Relaxed structures: amorphous SiO2/HfO2 with an oxide layer of 50% B and 50% Ho

Each slab has the added oxide between SiO2 below and HfO2 above. Learned potentials melted, quenched and relaxed it. DFT then relaxed only its middle, for up to 12 steps.

A slab (B4Hf24Ho4O108Si24), relaxed in r2SCAN:
164
Lattice="10.5 0 0 0 10.5 0 0 0 29" pbc="T T F"
O 7.549 8.555 5.232
O 9.002 6.321 5.413
O 10.416 8.448 5.369
O 5.518 10.246 5.576
O 6.22 2.295 5.763
Si 8.935 7.883 5.773
O 3.552 1.296 5.873
O 8.865 1.651 5.957
O 2.024 6.709 6.026
O 2.268 9.375 5.985
O 0.997 1.225 6.102
O 8.237 4.099 6.223
O 0.493 4.634 6.172
Si 5.123 1.172 6.254
Si 1.264 8.144 6.272
Si 6.49 9.203 6.311
Si 9.44 5.14 6.441
Si 2.34 0.419 6.508
Si 7.66 2.62 6.475
Si 10.136 1.412 6.927
Si 1.809 5.321 6.892
O 3.163 4.462 7.194
O 5.609 8.139 7.166
O 8.773 8.165 7.381
O 7.305 10.165 7.359
O 9.89 0.076 7.805
O 0.75 8.021 7.821
O 5.156 1.197 7.891
O 9.471 5.821 7.919
O 10.246 2.674 7.955
O 2.434 0.303 8.117
O 7.465 2.416 8.079
Si 8.641 9.618 8.083
O 1.423 5.681 8.445
O 5.323 3.706 8.592
Si 4.047 4.688 8.586
O 4.529 6.225 8.598
Si 0.167 6.698 8.618
Si 5.025 7.752 8.642
Si 6.013 2.256 8.788
O 3.753 8.69 9.059
Si 2.976 10.035 9.452
Si 10.217 2.827 9.566
O 6.231 7.872 9.697
O 8.355 9.499 9.656
O 1.284 2.661 9.99
O 3.302 4.349 9.976
O 10.289 7.126 10.108
O 9.78 4.296 10.179
O 6.131 1.791 10.314
O 9.266 1.762 10.348
O 3.977 0.382 10.408
O 1.727 9.553 10.369
Si 7.223 8.782 10.579
Si 2.263 3.568 10.908
Si 5.365 0.665 11.204
O 6.304 9.859 11.348
O 8.101 7.81 11.522
Si 9.656 7.402 11.564
Si 10.236 4.5 11.745
O 1.354 4.62 11.758
Si 1.143 9.821 11.837
O 0.483 0.775 11.915
O 2.991 2.58 11.942
Si 9.548 1.557 11.968
O 0.018 8.645 12.224
O 9.71 5.946 12.383
O 9.755 3.132 12.487
O 5.097 1.252 12.695
O 8.654 0.674 12.931
O 2.285 9.91 12.995
Si 3.909 2.279 13.222
B 2.039 0.338 14.018
O 4.382 3.565 13.984
O 3.136 1.23 14.299
O 8.034 7.93 14.287
Ho 9.552 9.875 14.484
O 0.92 0.436 14.705
O 5.929 9.046 14.945
O 0.203 7.911 14.986
O 9.726 4.01 15.108
Ho 9.201 6.206 15.145
B 7.215 8.697 15.05
B 9.313 2.877 15.438
Ho 4.943 0.322 15.539
B 1.415 7.481 15.475
O 1.615 6.125 15.705
O 8.825 1.748 15.813
O 6.025 2.132 15.837
Ho 5.261 4.358 15.776
O 7.259 5.319 15.912
O 2.35 8.45 15.86
O 8.01 9.389 16.064
O 4.228 6.125 17.101
O 3.454 0.394 17.313
O 3.52 3.506 17.316
O 9.296 6.526 17.292
O 6.022 0.125 17.503
Hf 7.199 2.018 17.466
Hf 2.313 5.401 17.512
O 0.903 0.268 17.605
O 1.01 3.686 17.59
O 6.123 3.824 17.739
Hf 2.18 9.124 17.697
Hf 2.157 1.992 17.9
Hf 7.573 5.417 17.942
O 6.598 7.295 17.889
O 8.594 3.457 17.985
O 1.48 7.228 17.999
Hf 7.428 9.149 18.013
O 8.418 0.598 18.38
O 3.814 8.798 18.831
Hf 4.832 6.961 18.929
Hf 4.78 0.21 19.118
Hf 10.166 3.854 19.149
Hf 10.243 7.072 19.062
O 9.073 8.763 19.057
Hf 10.145 0.081 19.174
Hf 4.697 3.699 19.161
O 3.546 5.38 19.343
O 3.461 1.935 19.413
O 6.086 1.911 19.448
O 0.667 1.966 19.534
O 0.962 5.375 19.548
O 8.936 5.503 19.52
O 6.128 5.417 19.6
O 1.003 9.049 19.581
O 6.186 9.186 19.643
O 4.987 0.204 21.244
O 10.237 0.203 21.235
O 4.982 3.707 21.246
O 10.234 3.711 21.236
O 4.983 7.204 21.245
O 10.234 7.203 21.235
O 2.264 0.199 21.434
O 7.511 0.202 21.436
O 2.261 3.699 21.437
O 7.508 3.703 21.441
O 2.262 7.199 21.439
O 7.511 7.202 21.441
Hf 1.152 1.948 21.719
Hf 6.399 1.951 21.729
Hf 1.148 5.449 21.722
Hf 6.396 5.453 21.731
Hf 1.151 8.948 21.72
Hf 6.4 8.952 21.729
Hf 3.734 0.198 22.827
Hf 8.988 0.2 22.821
Hf 3.732 3.698 22.83
Hf 8.986 3.702 22.823
Hf 3.733 7.198 22.83
Hf 8.987 7.2 22.824
O 5.029 1.952 23.201
O 10.281 1.954 23.189
O 5.027 5.453 23.204
O 10.28 5.454 23.197
O 5.029 8.951 23.2
O 10.282 8.95 23.192
O 2.587 1.947 23.251
O 7.842 1.951 23.25
O 2.586 5.447 23.252
O 7.84 5.452 23.254
O 2.587 8.95 23.251
O 7.841 8.953 23.252

A slab (B4Hf24Ho4O108Si24), relaxed in r2SCAN:
164
Lattice="10.5 0 0 0 10.5 0 0 0 29" pbc="T T F"
O 6.747 2.186 5.349
O 5.884 4.93 5.263
O 7.482 9.965 5.415
O 4.007 6.961 5.548
O 6.456 7.503 5.561
O 4.28 2.982 5.712
O 2.395 1.121 5.831
O 2.08 8.963 5.755
Si 5.82 3.424 5.919
O 1.711 3.65 5.915
O 1.597 6.34 5.885
Si 5.43 6.338 5.991
Si 7.099 0.85 6.216
Si 2.645 7.499 6.237
Si 7.484 8.54 6.227
O 9.919 5.189 6.335
O 8.898 7.745 6.274
Si 2.865 2.581 6.352
Si 1.023 4.974 6.526
Si 1.762 10.338 6.586
O 0.201 0.15 6.915
O 5.765 0.5 7.115
O 8.332 1.097 7.236
Si 9.241 6.435 7.164
O 6.34 3.605 7.46
O 5.428 6.012 7.606
O 2.886 7.628 7.842
O 7.07 8.876 7.775
O 7.943 5.783 7.855
Si 9.657 0.679 8.046
O 3.097 2.569 7.951
O 2.472 10.2 8.03
O 1.308 4.886 8.128
Si 6.574 5.019 8.242
O 10.321 6.966 8.285
Si 6.027 9.979 8.366
O 10.076 2.051 8.84
Si 3.154 8.936 8.764
O 4.735 9.194 8.894
Si 0.832 6.046 9.118
O 9.368 9.966 9.083
O 6.633 0.395 9.534
Si 3.181 3.011 9.503
O 3.834 4.505 9.698
O 6.43 4.775 9.815
O 1.688 3.101 10.086
O 2.311 8.702 10.101
O 4.02 1.873 10.278
Si 0.471 2.06 10.259
O 0.994 6.087 10.633
O 8.425 7.839 10.597
Si 9.073 9.32 10.551
O 1.061 0.625 10.668
Si 5.025 4.993 10.708
Si 6.988 0.884 11.042
O 7.486 2.434 11.136
O 5.329 6.504 11.167
O 0.032 9.053 11.261
Si 1.711 9.685 11.305
O 10.054 2.726 11.393
O 8.642 4.961 11.487
O 8.216 10.39 11.452
Si 4.086 1.139 11.746
Si 8.637 3.361 11.831
Hf 7.289 6.473 11.816
O 3.139 10.366 11.81
O 5.652 0.703 11.933
O 5.009 4.011 11.966
Ho 0.002 7.128 12.3
O 1.774 8.577 12.674
O 3.596 2.139 12.918
O 8.526 7.633 13.193
Si 4.473 3.422 13.399
O 6.832 5.571 13.396
O 8.615 3.142 13.474
B 9.907 2.808 14.062
O 3.499 4.526 14.119
O 10.279 1.51 14.161
O 0.895 6.986 14.321
Si 1.896 8.304 14.288
B 8.067 8.303 14.333
O 5.621 2.994 14.402
O 0.11 3.857 14.493
O 6.794 8.037 14.757
Ho 7.085 4.358 14.983
O 3.308 8.047 15.037
O 8.87 9.204 14.973
O 1.25 9.536 15.137
B 3.783 5.24 15.254
Hf 9.948 0.232 15.606
O 5.045 5.709 15.557
Ho 0.352 5.421 15.797
Hf 5.263 7.755 15.911
O 2.753 5.497 16.125
O 5.057 9.77 16.122
O 8.654 5.535 16.231
O 8.613 1.557 16.32
B 5.003 0.131 17.119
Ho 2.335 9.315 17.079
O 0.591 0.217 17.359
O 6.012 0.928 17.644
O 6.482 7.191 17.582
O 1.155 7.477 17.648
O 6.467 4.002 17.696
O 1.09 4.557 17.705
O 3.886 7.742 17.821
O 3.861 0.168 17.941
Hf 7.743 2.149 17.96
Hf 7.861 5.588 18.044
Hf 2.519 6.018 18.093
O 8.893 3.778 18.461
O 8.832 1.237 19.202
O 4.112 5.641 19.247
O 9.397 6.119 19.174
O 9.404 9.195 19.221
Hf 0.068 0.422 19.325
Hf 5.37 7.467 19.253
O 3.986 2.553 19.397
Hf 5.274 4.002 19.416
Hf 0.127 4.13 19.372
Hf 0.077 7.737 19.424
Hf 5.025 0.853 19.509
O 5.845 9.348 19.745
O 0.954 2.337 19.812
O 6.611 5.814 19.844
O 1.463 9.328 19.835
O 6.509 2.299 19.864
O 1.409 5.838 19.888
O 0.117 0.59 21.515
O 5.369 0.587 21.517
O 0.113 4.077 21.525
O 5.364 4.077 21.519
O 0.116 7.576 21.515
O 5.367 7.577 21.513
O 2.642 0.58 21.706
O 7.892 0.583 21.713
O 2.638 4.076 21.719
O 7.889 4.08 21.722
O 2.638 7.574 21.703
O 7.889 7.582 21.71
Hf 1.522 2.327 22.005
Hf 6.774 2.331 22.007
Hf 1.521 5.824 22.004
Hf 6.774 5.83 22.002
Hf 1.526 9.328 21.992
Hf 6.777 9.332 22
Hf 4.108 0.577 23.096
Hf 9.361 0.581 23.1
Hf 4.109 4.075 23.102
Hf 9.358 4.079 23.108
Hf 4.107 7.574 23.092
Hf 9.358 7.58 23.097
O 0.15 2.327 23.479
O 2.958 2.323 23.531
O 5.398 2.329 23.476
O 8.21 2.33 23.536
O 0.148 5.832 23.476
O 2.959 5.83 23.528
O 5.397 5.829 23.468
O 8.208 5.835 23.53
O 0.149 9.332 23.459
O 2.959 9.325 23.517
O 5.397 9.328 23.464
O 8.211 9.331 23.528

A slab (B4Hf24Ho4O108Si24), relaxed in r2SCAN:
164
Lattice="10.5 0 0 0 10.5 0 0 0 29" pbc="T T F"
O 0.84 8.941 5.332
O 9.098 7.178 5.574
O 3.725 9.862 5.595
O 5.346 7.885 5.651
O 8.989 4.465 5.837
O 6.382 10.398 5.786
O 1.665 0.791 5.899
O 8.192 1.866 5.992
O 4.191 5.452 6.027
Si 2.143 9.735 6.036
O 2.261 3.598 6.063
O 6.791 5.821 6.052
Si 9.937 8.491 6.111
Si 5.168 9.394 6.219
O 8.937 9.77 6.201
Si 8.383 5.905 6.321
Si 5.375 6.476 6.45
Si 7.77 0.373 6.5
Si 1.586 2.216 6.661
Si 9.028 3.075 6.688
O 0.037 2.566 6.867
Si 2.922 4.879 6.855
O 1.899 6.135 7.094
O 2.336 8.826 7.397
O 10.449 7.977 7.566
O 5.347 9.317 7.847
O 8.534 5.994 7.946
Si 1.474 7.513 7.874
O 2.355 1.893 8.047
O 5.153 6.781 8.047
O 7.542 0.557 8.095
O 8.458 3.424 8.186
O 3.437 4.273 8.286
Si 5.214 8.133 8.962
Si 2.932 2.97 9.101
Si 8.52 4.809 9.057
O 1.524 7.211 9.455
Si 7.391 0.741 9.692
O 3.875 8.342 9.81
O 4.203 2.295 9.873
O 9.852 4.883 9.95
O 7.254 5.018 10.036
O 6.434 8.084 10.031
O 5.882 0.226 10.093
O 1.767 3.259 10.163
O 8.627 0.022 10.425
O 7.329 2.206 10.454
O 0.205 9.127 10.641
Si 4.685 1.078 10.806
Si 1.053 7.779 10.894
O 3.479 0.068 11.169
O 0.329 1.296 11.281
Si 3.614 8.952 11.286
Si 9.985 10.421 11.31
Si 10.097 5.151 11.532
Si 1.235 2.643 11.588
Si 7.16 5.199 11.64
O 0.345 6.57 11.696
Si 6.286 8.026 11.659
O 2.292 8.246 11.833
Si 6.876 2.37 12.013
O 6.304 6.472 12.045
O 5.398 1.623 12.213
O 0.299 3.86 12.171
O 4.9 8.646 12.194
O 6.468 3.902 12.3
O 8.652 5.299 12.272
O 7.434 8.875 12.368
O 2.452 2.387 12.552
O 8.074 1.8 12.938
O 9.721 9.983 12.875
Si 8.507 9.109 13.532
O 9.014 7.631 13.988
B 8.609 2.344 14.116
Ho 3.771 2.196 14.186
O 9.862 1.929 14.582
O 7.927 3.25 14.788
O 5.929 6.045 14.815
O 7.988 9.873 14.854
O 3.927 7.397 14.963
B 9.768 7.49 15.142
O 2.319 0.908 15.24
O 4.991 0.842 15.392
B 4.844 6.487 15.434
O 0.368 8.217 15.398
Ho 7.711 5.21 15.459
Ho 0.49 10.325 15.764
B 10.205 2.46 15.86
O 4.021 3.476 15.88
O 0.313 3.621 16.097
O 9.279 6.635 16.092
Hf 6.541 10.347 16.198
Hf 3.063 7.642 16.738
O 9.989 1.506 16.848
O 4.522 6.13 16.799
Hf 3.503 0.667 16.88
O 4.697 9.41 16.959
O 1.644 6.278 17.129
O 2.084 9.508 17.064
O 7.116 1.359 17.189
O 6.844 4.724 17.306
Hf 4.879 4.11 17.518
O 1.942 1.93 17.742
Hf 1.304 4.327 17.751
O 6.993 9.135 17.778
Hf 10.312 7.116 17.92
O 10.195 9.193 18.095
O 4.679 2.059 18.161
O 10.096 5.145 18.32
O 3.194 4.162 18.666
O 3.369 7.955 18.75
Hf 10.127 1.752 18.887
Hf 5.062 9.031 18.979
O 3.414 0.092 19.123
Hf 6.925 1.907 19.095
O 8.633 3.044 19.05
O 8.679 7.18 19.052
Ho 7.929 5.115 19.197
Hf 1.72 9.209 19.187
O 8.648 0.525 19.434
Hf 2.925 2.193 19.425
Hf 8.146 9.066 19.36
O 0.928 3.288 19.574
O 6.082 3.729 19.642
O 0.864 7.456 19.673
O 6.134 7.577 19.744
O 6.098 0.133 19.776
O 0.908 0.456 19.81
O 2.143 2.034 21.366
O 7.392 2.045 21.358
O 2.145 5.54 21.365
O 7.395 5.531 21.358
O 2.141 9.036 21.366
O 7.389 9.033 21.357
O 4.865 2.038 21.553
O 10.118 2.038 21.552
O 4.868 5.537 21.551
O 10.12 5.539 21.557
O 4.864 9.038 21.553
O 10.115 9.038 21.552
Hf 0.735 0.288 21.848
Hf 5.981 0.288 21.841
Hf 0.737 3.788 21.849
Hf 5.989 3.788 21.843
Hf 5.984 7.288 21.84
Hf 0.737 7.289 21.85
Hf 3.403 2.036 22.948
Hf 8.65 2.037 22.942
Hf 3.405 5.536 22.946
Hf 8.65 5.535 22.944
Hf 3.4 9.036 22.949
Hf 8.648 9.036 22.941
O 2.109 0.286 23.32
O 7.358 0.289 23.306
O 2.114 3.789 23.318
O 7.361 3.789 23.319
O 2.111 7.289 23.322
O 7.359 7.285 23.31
O 4.551 0.287 23.373
O 9.798 0.287 23.37
O 4.556 3.787 23.371
O 9.802 3.785 23.372
O 4.554 7.286 23.369
O 9.8 7.289 23.373

A slab (B4Hf24Ho4O108Si24), relaxed in r2SCAN:
164
Lattice="10.5 0 0 0 10.5 0 0 0 29" pbc="T T F"
O 9.739 0.756 5.161
O 1.187 9.284 5.29
O 9.006 8.667 5.489
O 8.738 3.546 5.588
O 8.251 6.157 5.572
Si 10.173 9.781 5.747
O 2.245 6.961 5.947
O 3.973 8.956 5.89
O 6.047 0.08 6.006
Si 9.345 2.083 6.071
O 5.645 2.652 6.097
O 3.972 4.904 6.096
O 6.487 8.022 6.159
Si 2.411 8.58 6.162
Si 8.047 7.609 6.286
Si 8.325 4.835 6.509
O 3.032 2.526 6.615
Si 5.438 9.182 6.565
O 0.265 2.458 6.737
Si 4.377 3.445 6.729
Si 6.451 1.424 6.809
O 8.058 1.578 6.932
Si 2.793 5.747 6.876
O 1.712 4.614 7.347
Si 1.647 2.975 7.37
O 6.914 4.845 7.356
O 10.213 9.863 7.368
O 9.506 5.06 7.622
O 2.159 9.079 7.698
O 8.411 7.379 7.894
O 3.34 6.514 8.188
O 5.422 9.258 8.208
O 5.941 1.275 8.342
O 4.755 3.789 8.289
O 0.404 7.352 8.291
Si 0.667 8.96 8.312
Si 9.608 6.411 8.52
Si 6.05 4.673 8.737
O 1.731 2.239 8.799
Si 5.51 0.005 9.217
O 5.536 6.048 9.427
O 7.215 4.061 9.731
Si 4.002 6.527 9.671
O 9.819 3.179 9.81
O 0.567 9.449 9.806
O 4.076 0.083 9.992
O 9.305 5.834 9.991
Si 0.789 2.557 10.14
Si 8.73 4.317 10.375
O 3.875 7.967 10.402
O 6.632 10.301 10.37
O 3.342 5.483 10.719
O 1.556 3.651 11.047
O 0.723 1.226 11.056
Si 3.739 9.424 11.096
Si 0.75 10.124 11.247
O 4.12 3.061 11.575
Si 2.947 4.202 11.598
O 2.267 9.666 11.74
O 8.627 4.235 11.949
Si 6.388 10.362 11.969
O 9.981 9.67 12.1
O 4.927 9.618 12.241
O 6.192 1.459 12.43
O 7.628 9.685 12.709
Si 4.885 2.412 12.857
B 8.943 9.201 12.862
O 2.786 4.645 13.17
Ho 7.778 3.148 13.488
O 9.088 1.559 13.616
O 3.892 1.532 13.739
O 5.58 3.598 13.706
O 9.148 8.232 13.769
O 1.284 0.055 14.284
B 2.374 4.108 14.383
O 1.355 3.198 14.553
Hf 0.137 1.592 14.679
O 6.891 6.438 14.669
Hf 3.108 0.13 14.858
Ho 5.141 5.338 15.036
O 3.849 8.847 15.262
Hf 8.153 7.71 15.385
O 3.047 4.476 15.501
O 8.083 3.561 15.575
O 8.245 9.869 15.918
O 6.324 8.63 16.214
B 6.921 9.954 16.23
O 6.062 0.453 16.496
O 2.748 0.992 16.568
O 10.48 1.74 16.611
Si 4.697 8.416 16.568
O 9.291 6.746 16.69
O 4.591 6.805 16.744
O 5.92 4.467 16.857
Ho 2.037 3.1 17.01
Si 7.341 3.654 16.956
O 4.24 9.329 17.848
O 7.237 2.296 17.903
Ho 9.413 0.489 18.008
O 0.51 4.256 18.134
O 8.075 4.558 18.151
O 0.666 9.639 18.156
O 3.801 3.883 18.305
Hf 9.691 5.831 18.376
O 7.588 9.832 18.384
Hf 2.542 0.004 18.48
Hf 5.088 5.729 18.476
Hf 5.922 0.506 18.626
O 4.062 1.18 19.048
O 1.652 1.885 19.03
O 6.404 7.059 19.059
O 3.442 6.4 19.324
O 1.086 6.616 19.298
O 9.209 7.388 19.526
O 9.306 2.071 19.61
B 2.238 5.899 19.605
Hf 7.687 3.281 19.818
Hf 4.3 2.959 19.94
Hf 0.448 3.216 19.874
Hf 7.472 8.508 19.873
Hf 0.425 8.58 19.893
O 6.11 1.997 20.08
O 5.774 4.495 20.128
O 9.343 4.598 20.326
O 2.135 4.665 20.31
O 2.149 9.714 20.284
O 5.951 9.818 20.304
O 9.366 9.789 20.321
O 0.543 3.357 21.977
O 4.068 3.357 21.979
O 7.556 3.355 21.983
O 0.558 8.607 21.975
O 4.078 8.609 21.972
O 7.568 8.606 21.977
O 0.559 0.635 22.168
O 4.063 0.636 22.166
O 7.562 0.636 22.175
O 0.56 5.882 22.175
O 4.066 5.884 22.176
O 7.562 5.885 22.181
Hf 2.311 4.776 22.46
Hf 5.813 4.771 22.468
Hf 9.308 4.77 22.466
Hf 2.312 10.026 22.452
Hf 5.814 10.021 22.456
Hf 9.309 10.021 22.459
Hf 0.555 2.108 23.56
Hf 4.06 2.107 23.561
Hf 7.558 2.108 23.568
Hf 0.564 7.36 23.561
Hf 4.069 7.362 23.56
Hf 7.566 7.362 23.567
O 2.302 3.406 23.927
O 5.807 3.404 23.945
O 9.301 3.405 23.944
O 2.319 8.66 23.924
O 5.819 8.658 23.936
O 9.314 8.657 23.938
O 2.309 0.967 23.978
O 5.805 0.961 23.983
O 9.31 0.962 23.986
O 2.315 6.22 23.984
O 5.813 6.216 23.992
O 9.317 6.214 23.99

A slab (B4Hf24Ho4O108Si24), relaxed in r2SCAN:
164
Lattice="10.5 0 0 0 10.5 0 0 0 29" pbc="T T F"
O 8.508 2.124 5.483
O 2.84 7.321 5.533
O 8 7.351 5.494
O 0.157 7.94 5.45
O 0.565 1.267 5.637
O 2.162 9.77 5.647
O 5.884 2.443 5.722
O 5.411 6.386 5.698
O 9.048 9.944 5.848
O 3.276 1.653 5.854
O 7.429 4.682 5.851
Si 1.643 8.293 6.03
Si 9.534 1 6.116
Si 9.2 8.319 6.1
Si 7.337 3.072 6.156
Si 6.974 6.236 6.169
Si 1.981 0.748 6.263
Si 3.934 6.487 6.392
O 3.195 5.057 6.617
Si 4.66 1.943 6.672
O 4.979 0.571 7.488
O 1.437 8.235 7.627
O 9.583 1.3 7.719
O 9.196 7.953 7.702
O 7.467 2.858 7.764
O 4.41 3.12 7.761
O 7.012 6.582 7.771
O 4.149 7.168 7.834
O 1.915 0.639 7.908
Si 3.121 4.091 7.905
O 1.792 3.168 8.037
O 7.395 0.229 8.334
Si 8.22 1.629 8.522
O 5.594 8.978 8.579
Si 5.835 0.018 8.741
Si 8.152 7.243 8.731
Si 1.863 1.843 9
Si 4.479 8.013 9.132
O 3.447 4.938 9.235
Si 1.6 8.082 9.219
O 3.074 8.64 9.645
O 8.394 5.925 9.738
O 1.464 6.518 9.689
O 7.845 8.373 9.838
O 3.151 2.062 9.962
O 8.532 2.138 9.985
O 0.718 1.52 10.112
O 0.502 8.821 10.122
O 5.611 0.546 10.271
Si 2.461 5.483 10.398
O 5.223 7.361 10.384
O 1.795 4.138 10.988
Si 7.763 5.551 11.206
Si 2.922 2.976 11.294
Si 7.934 8.494 11.44
Si 8.46 2.505 11.542
O 6.167 5.375 11.493
O 3.394 6.051 11.576
Si 0.706 1.311 11.731
O 8.382 4.131 11.709
Si 4.956 6.449 11.682
Si 0.26 8.927 11.74
Si 6.155 0.424 11.826
O 9.198 9.37 11.876
O 6.72 9.386 11.986
O 7.211 1.649 12.101
O 4.239 3.29 12.072
O 8.108 6.957 12.087
O 1.045 10.297 12.177
O 9.83 1.974 12.261
O 2.029 2.054 12.387
O 0.497 7.686 12.678
O 5.128 0.457 13.055
O 5.036 7.317 13.062
Ho 3.901 2.051 13.809
O 10.022 4.79 14.272
B 4.405 6.965 14.254
Ho 9.648 6.97 14.324
O 4.227 5.619 14.452
O 7.931 0.136 14.621
O 10.411 10.193 14.705
B 10.478 3.73 14.783
B 9.175 10.45 14.753
O 4.052 7.951 15.128
Ho 6.019 9.538 15.131
O 0.476 2.667 15.25
O 7.648 7.783 15.22
Ho 1.978 9.468 15.323
O 4.216 3.469 15.396
O 3.931 0.624 15.461
B 4.494 4.801 15.534
O 0.75 7.654 15.465
O 5.033 5.381 16.659
O 6.308 0.284 16.889
O 1.804 0.504 16.902
O 9.38 6.066 16.904
Hf 3.948 1.932 17.106
O 5.767 8.254 17.137
O 9.259 0.754 17.159
O 9.148 3.249 17.192
O 2.289 5.984 17.176
Hf 7.761 7.374 17.207
O 2.393 8.538 17.238
O 5.793 2.845 17.314
O 2.269 3.069 17.273
O 9.39 8.56 17.28
Hf 0.429 2 17.426
Hf 0.574 7.199 17.458
Hf 3.968 7.161 17.484
Hf 7.572 1.854 17.621
O 7.319 5.711 18.375
O 4.057 0.477 18.518
Hf 5.679 4.447 18.637
Hf 9.197 4.67 18.59
Hf 5.828 9.753 18.645
Hf 2.268 4.574 18.682
Hf 9.323 9.929 18.737
Hf 2.232 9.954 18.707
O 0.462 5.724 18.894
O 0.526 0.599 19.025
O 4.098 5.785 18.961
O 7.516 0.541 19.107
O 3.99 3.232 19.102
O 0.467 3.255 19.081
O 0.607 8.523 19.122
O 4.074 8.493 19.126
O 7.532 8.489 19.052
O 7.515 3.283 19.164
O 2.275 4.397 20.792
O 5.772 4.404 20.789
O 9.274 4.398 20.787
O 2.276 9.646 20.791
O 9.27 9.649 20.788
O 5.773 9.653 20.787
O 2.273 1.868 20.983
O 5.772 1.876 20.981
O 9.274 1.871 20.983
O 2.273 7.118 20.985
O 5.773 7.126 20.988
O 9.273 7.121 20.978
Hf 0.524 2.985 21.273
Hf 4.022 2.989 21.273
Hf 7.524 2.99 21.27
Hf 0.524 8.235 21.27
Hf 4.022 8.238 21.275
Hf 7.524 8.24 21.271
Hf 2.272 0.399 22.375
Hf 5.772 0.403 22.371
Hf 9.272 0.4 22.373
Hf 2.272 5.649 22.376
Hf 5.772 5.652 22.376
Hf 9.273 5.651 22.37
O 0.523 4.355 22.744
O 4.024 4.357 22.747
O 7.523 4.357 22.744
O 0.521 9.605 22.741
O 4.024 9.607 22.748
O 7.523 9.607 22.746
O 0.523 1.547 22.802
O 4.022 1.548 22.799
O 7.522 1.55 22.796
O 0.52 6.798 22.799
O 4.021 6.798 22.803
O 7.526 6.8 22.798

A slab (B4Hf24Ho4O108Si24), relaxed in r2SCAN:
164
Lattice="10.5 0 0 0 10.5 0 0 0 29" pbc="T T F"
O 2.934 7.616 5.209
O 2.021 5.082 5.362
O 2.283 10.496 5.577
O 10.009 3.853 5.728
O 4.697 5.555 5.767
Si 3.159 6.142 5.892
O 1.854 2.555 5.982
O 7.084 4.106 5.983
Si 2.674 8.983 6.09
Si 1.091 3.98 6.16
O 6.705 0.15 6.341
O 4.266 1.364 6.548
O 9.384 10.019 6.537
Si 2.622 1.268 6.561
Si 8.585 3.684 6.574
Si 6.032 5.204 6.657
O 4.204 9.258 6.668
Si 5.177 0.056 6.947
O 8.49 2.088 6.918
O 6.965 6.523 6.91
O 1.292 8.655 6.922
Si 8.154 0.487 7.068
O 9.471 7.399 7.14
Si 10.236 8.835 7.333
O 2.877 6.383 7.48
O 1.141 4.42 7.727
O 8.774 4.814 7.754
Si 8.352 6.4 7.773
O 2.164 1.002 8.12
O 5.543 4.683 8.13
Si 2.068 5.465 8.543
O 5.476 10.496 8.51
O 8.065 0.122 8.646
O 10.206 9.215 8.914
O 8.025 6.925 9.271
O 3.279 4.796 9.408
Si 4.866 4.95 9.574
O 1.171 6.297 9.598
Si 2.396 0.837 9.75
Si 9.191 10.219 9.707
Si 5.402 0.165 10.071
O 5.527 6.372 10.082
O 3.899 0.66 10.296
O 9.879 1.042 10.255
O 1.641 10.048 10.393
O 1.767 2.107 10.497
Si 7.089 6.538 10.519
O 6.423 1.198 10.722
O 5.326 3.912 10.737
O 5.915 9.263 10.745
O 8.379 9.497 10.919
O 10.228 3.599 10.983
Si 0.254 2.131 11.084
B 7.164 8.912 11.124
O 7.594 5.147 11.15
Si 1.028 6.476 11.22
O 7.278 7.649 11.712
O 1.7 7.875 11.706
O 10.017 6.521 11.761
Si 6.463 4.153 11.862
Si 1.557 9.434 11.88
O 1.99 5.395 11.96
O 7.537 2.919 12.062
Si 6.696 1.531 12.28
O 0.178 1.647 12.681
Ho 9.32 4.431 12.653
O 0.126 9.745 12.732
O 2.612 10.101 12.843
O 5.293 2.114 12.865
O 7.42 0.416 13.148
O 6.214 4.839 13.269
O 3.436 3.82 13.414
B 0.082 0.517 13.452
Si 2.385 5.026 13.49
Ho 9.222 8.003 13.511
O 4.878 10.138 13.931
Si 4.308 2.641 14.062
O 0.858 4.499 14.076
O 9.607 6.057 14.208
Si 3.349 10.449 14.239
O 3.192 1.549 14.476
O 8.481 3.562 14.505
O 2.833 6.138 14.508
O 7.456 8.365 14.728
O 10.457 0.513 14.79
B 0.214 5.528 14.762
Hf 6.59 10.139 14.903
Hf 6.756 4.425 15.221
O 5.27 2.975 15.318
O 2.64 9.732 15.511
O 10.23 8.252 15.655
O 5.217 5.721 15.83
O 0.679 6.03 15.928
O 7.422 1.008 16.111
O 7.81 5.934 16.103
Ho 9.23 2.376 16.159
O 5.448 9.159 16.242
Hf 6.278 7.293 16.334
B 10.441 7.129 16.434
Hf 0.763 9.862 16.613
Ho 3.033 5.875 16.662
O 7.432 3.563 17.046
O 4.494 1.001 17.06
O 1.895 8.013 17.282
O 10.302 0.952 17.396
O 2.242 3.853 17.405
Hf 6.223 1.975 17.512
O 9.892 4.015 17.54
Hf 3.74 9.413 17.476
O 9.954 6.914 17.679
O 4.43 7.356 17.654
O 2.19 0.274 17.892
Hf 3.199 2.221 18.034
Hf 8.401 5.361 18.064
O 7.032 7.17 18.179
O 4.984 3.479 18.387
O 0.039 9.286 18.689
O 5.206 9.619 18.865
O 6.906 1.139 19.093
Hf 0.652 4.097 19.105
Hf 0.998 7.548 19.136
O 1.966 5.688 19.26
Hf 0.212 0.686 19.418
Hf 5.467 7.652 19.389
O 1.651 2.266 19.484
O 2.78 8.588 19.602
O 7.234 4.892 19.678
O 9.724 5.506 19.74
O 4.078 1.714 19.78
O 9.545 2.226 19.834
Hf 5.52 4.061 20.367
Hf 5.538 0.451 20.485
O 4.615 6.106 20.47
O 7.048 7.444 20.818
O 1.503 0.138 21.103
O 5.03 8.829 21.104
O 9.514 0.113 21.226
O 6.368 2.524 21.216
O 1.139 3.994 21.228
O 1.357 7.253 21.242
Hf 2.715 2.002 21.365
Hf 8.32 1.859 21.517
O 3.763 3.82 21.517
Hf 2.657 5.614 21.542
Hf 8.354 5.681 21.482
O 9.4 7.472 21.48
Hf 2.946 9.038 21.551
O 9.009 3.777 21.721
O 3.942 0.462 21.789
O 7.013 0.275 21.885
Hf 8.016 8.981 21.887
O 6.444 5.194 22.262
Hf 5.571 7.058 22.341
O 3.576 7.205 22.603
Hf 0.322 0.211 22.815
Hf 0.146 3.826 22.922
Hf 0.26 7.364 22.941
O 1.534 2.043 23.027
O 9.53 1.861 23.209
O 1.615 9.089 23.181
O 1.526 5.469 23.25
O 9.55 5.652 23.262
O 6.846 8.185 23.293
O 9.588 9.122 23.366
